Relaxed structures: Pnma MoO3(100) on Cmc21 Sr2Nb2O7(010)

3 cells of MoO3(100) on 2 of Sr2Nb2O7(010), with [001] along [100]; the film is strained by +3.3% and +1.5% in the plane and −2.5% along its normal. The learned potential PET-MAD placed the film on the substrate, for up to three pairs of terminations. DFT then relaxed up to 6 Å on each side of the interface, with the rest of the substrate held and the rest of the film rigid, and the same atoms of each slab alone.

The interface (18 Mo, 16 Nb, 110 O and 16 Sr atoms), relaxed in r2SCAN+rVV10:
160
Lattice="3.9609 0 0 0 11.4264 0 0 0 60.48" pbc="T T F"
O 0.002 1.044 7.179
O 0.002 6.757 7.179
O 0.003 3.892 7.556
O 0.003 9.605 7.556
Sr 1.982 2.408 7.868
Sr 1.982 8.121 7.868
Nb 0.004 5.456 8.45
Nb 0.004 11.169 8.45
O 1.982 5.666 8.832
O 1.982 11.379 8.832
O 0.002 1.749 9.859
O 0.002 7.462 9.859
O 0.002 4.607 10.404
O 0.002 10.32 10.404
Nb 0.012 2.877 11.315
Nb 0.012 8.59 11.315
Sr 1.985 0.021 11.466
O 1.982 2.993 11.549
Sr 1.985 5.734 11.466
O 1.982 8.706 11.549
O 0 1.424 12.656
O 0 7.137 12.656
O 0 4.28 13.072
O 0 9.994 13.072
O 1.98 0.142 14.167
Sr 1.98 2.875 14.241
O 1.98 5.855 14.167
Sr 1.98 8.588 14.241
Nb 0 0.006 14.418
Nb 0 5.72 14.418
O 0 1.74 15.336
O 0 7.453 15.336
O 0 4.558 15.838
O 0 10.271 15.838
O 1.98 2.883 16.891
O 1.98 8.596 16.891
Nb 0 2.689 17.193
Nb 0 8.402 17.193
O 0 1.18 18.205
O 0 6.893 18.205
Sr 1.98 5.352 18.361
Sr 1.98 11.065 18.361
O 0 3.9 18.606
O 0 9.613 18.606
O 1.98 1.043 20.447
O 1.98 6.756 20.447
Sr 0 2.495 20.693
Sr 0 8.209 20.693
O 1.98 4.036 20.849
O 1.98 9.749 20.849
Nb 1.98 5.546 21.86
Nb 1.98 11.259 21.86
O 0 0.026 22.163
O 0 5.739 22.163
O 1.98 1.701 23.215
O 1.98 7.414 23.215
O 1.98 4.597 23.718
O 1.98 10.31 23.718
Nb 1.98 2.863 24.636
Nb 1.98 8.576 24.636
Sr 0 0.018 24.812
Sr 0 5.731 24.812
O 0 2.998 24.887
O 0 8.712 24.887
O 1.98 1.424 25.982
O 1.98 7.137 25.982
O 1.98 4.28 26.398
O 1.98 9.994 26.398
O 3.96 0.139 27.501
O 3.96 5.848 27.506
Sr 3.959 2.874 27.593
Sr 3.958 8.597 27.587
Nb 1.979 0.022 27.739
Nb 1.979 5.732 27.735
O 1.979 1.737 28.667
O 1.977 7.45 28.659
O 1.978 4.591 29.188
O 1.978 10.296 29.177
O 3.957 2.826 30.233
O 3.956 8.541 30.224
Nb 1.975 2.621 30.615
Nb 1.975 8.341 30.594
Sr 3.958 5.295 31.196
Sr 3.954 10.997 31.272
O 1.973 1.057 31.511
O 1.976 6.785 31.507
O 1.977 3.905 31.909
O 1.971 9.635 31.875
O 3.871 1.658 33.853
O 3.877 5.592 33.852
O 3.877 9.523 33.875
Mo 3.661 1.778 35.503
Mo 3.659 5.593 35.512
Mo 3.661 9.408 35.523
O 1.931 1.776 35.688
O 1.934 5.581 35.688
O 1.931 9.386 35.704
O 3.948 3.675 35.969
O 3.947 7.485 35.977
O 3.944 11.297 36.032
O 0.066 1.779 37.783
O 0.061 5.581 37.763
O 0.068 9.387 37.788
O 2.077 3.682 38.069
O 2.078 7.48 38.071
O 2.084 11.297 38.08
Mo 0.352 3.676 38.255
Mo 0.353 7.489 38.256
Mo 0.36 11.3 38.257
O 0.143 3.677 39.914
O 0.143 7.486 39.914
O 0.143 11.295 39.914
O 2.121 1.774 40.474
O 2.121 5.582 40.474
O 2.121 9.391 40.474
Mo 2.321 1.772 42.138
Mo 2.321 5.58 42.138
Mo 2.321 9.389 42.138
O 0.086 1.715 42.331
O 0.086 5.524 42.331
O 0.086 9.333 42.331
O 2.033 3.648 42.618
O 2.033 7.457 42.618
O 2.033 11.266 42.618
O 1.975 1.752 44.407
O 1.975 5.561 44.407
O 1.975 9.369 44.407
O 3.92 3.68 44.7
O 3.92 7.489 44.7
O 3.92 11.298 44.7
Mo 1.685 3.646 44.888
Mo 1.685 7.455 44.888
Mo 1.685 11.264 44.888
O 1.883 3.643 46.552
O 1.883 7.452 46.552
O 1.883 11.26 46.552
O 3.863 1.737 47.116
O 3.863 5.546 47.116
O 3.863 9.355 47.116
Mo 3.663 1.735 48.778
Mo 3.663 5.543 48.778
Mo 3.663 9.352 48.778
O 1.937 1.74 48.971
O 1.937 5.549 48.971
O 1.937 9.358 48.971
O 3.944 3.645 49.253
O 3.944 7.454 49.253
O 3.944 11.262 49.253
O 0.046 1.741 51.049
O 0.046 5.55 51.049
O 0.046 9.358 51.049
O 2.065 3.647 51.354
O 2.065 7.456 51.354
O 2.065 11.265 51.354
Mo 0.333 3.654 51.534
Mo 0.333 7.463 51.534
Mo 0.333 11.272 51.534
O 0.12 3.647 53.186
O 0.12 7.456 53.186
O 0.12 11.265 53.186

The strained slab of Pnma MoO3(100) alone (18 Mo and 54 O atoms), relaxed in r2SCAN+rVV10:
72
Lattice="3.9609 0 0 0 11.4264 0 0 0 33.6" pbc="T T F"
O 3.859 1.766 7.213
O 3.859 5.575 7.213
O 3.859 9.383 7.213
Mo 3.649 1.766 8.866
Mo 3.649 5.575 8.866
Mo 3.649 9.383 8.866
O 1.919 1.766 9.046
O 1.919 5.575 9.046
O 1.919 9.383 9.046
O 3.935 3.67 9.344
O 3.935 7.479 9.344
O 3.935 11.288 9.344
O 0.059 1.766 11.132
O 0.059 5.575 11.132
O 0.059 9.383 11.132
O 2.073 3.67 11.422
O 2.073 7.479 11.422
O 2.073 11.288 11.422
Mo 0.348 3.671 11.608
Mo 0.348 7.479 11.608
Mo 0.348 11.288 11.608
O 0.137 3.67 13.266
O 0.137 7.479 13.266
O 0.137 11.287 13.266
O 2.115 1.766 13.826
O 2.115 5.575 13.826
O 2.115 9.384 13.826
Mo 2.315 1.764 15.489
Mo 2.315 5.573 15.489
Mo 2.315 9.382 15.489
O 0.08 1.708 15.683
O 0.08 5.517 15.683
O 0.08 9.325 15.683
O 2.027 3.641 15.969
O 2.027 7.45 15.969
O 2.027 11.259 15.969
O 1.969 1.744 17.758
O 1.969 5.553 17.758
O 1.969 9.362 17.758
O 3.914 3.672 18.051
O 3.914 7.481 18.051
O 3.914 11.29 18.051
Mo 1.679 3.638 18.239
Mo 1.679 7.447 18.239
Mo 1.679 11.256 18.239
O 1.877 3.635 19.903
O 1.877 7.444 19.903
O 1.877 11.253 19.903
O 3.857 1.73 20.468
O 3.857 5.538 20.468
O 3.857 9.347 20.468
Mo 3.657 1.727 22.129
Mo 3.657 5.536 22.129
Mo 3.657 9.345 22.129
O 1.931 1.733 22.322
O 1.931 5.541 22.322
O 1.931 9.35 22.322
O 3.938 3.637 22.605
O 3.938 7.446 22.605
O 3.938 11.255 22.605
O 0.04 1.733 24.401
O 0.04 5.542 24.401
O 0.04 9.351 24.401
O 2.059 3.639 24.705
O 2.059 7.448 24.705
O 2.059 11.257 24.705
Mo 0.327 3.647 24.885
Mo 0.327 7.455 24.885
Mo 0.327 11.264 24.885
O 0.114 3.639 26.538
O 0.114 7.448 26.538
O 0.114 11.257 26.538
